Relaxed surfaces of CaO2 (C2/c)

Miller indices refer to the conventional cell with roughly a = 7.6 Å, b = 3.7 Å, c = 6.0 Å, beta = 118.1°. A slab's termination, or an adsorbate's site, needn't be the most stable one. Unless it was free, the lattice is the bulk crystal's, which may come from another functional.

A (10-1) slab (10 Ca and 20 O atoms), relaxed in r2SCAN:
30
Lattice="3.557 0 0 0 7.0137 0 0 0 28.0835" pbc="T T F"
O 1.257 0.716 7.501
O 0.521 4.222 7.501
Ca 2.307 2.762 8.147
Ca 3.029 6.269 8.147
O 0.599 1.233 8.746
O 1.179 4.74 8.746
O 2.992 2.657 10.464
O 2.343 6.164 10.464
Ca 1.217 1.167 11.079
Ca 0.561 4.674 11.079
O 2.333 3.186 11.692
O 3.002 6.693 11.692
O 0.558 1.097 13.429
O 1.221 4.604 13.429
Ca 2.996 3.115 14.042
Ca 2.34 6.622 14.042
O 1.221 1.626 14.654
O 0.558 5.133 14.654
O 2.333 3.044 16.391
O 3.002 6.55 16.391
Ca 0.561 1.556 17.004
Ca 1.217 5.063 17.004
O 2.343 0.066 17.619
O 2.992 3.573 17.619
O 1.179 1.49 19.337
O 0.599 4.997 19.337
Ca 2.307 3.468 19.936
Ca 3.029 6.975 19.936
O 0.521 2.007 20.582
O 1.257 5.514 20.582
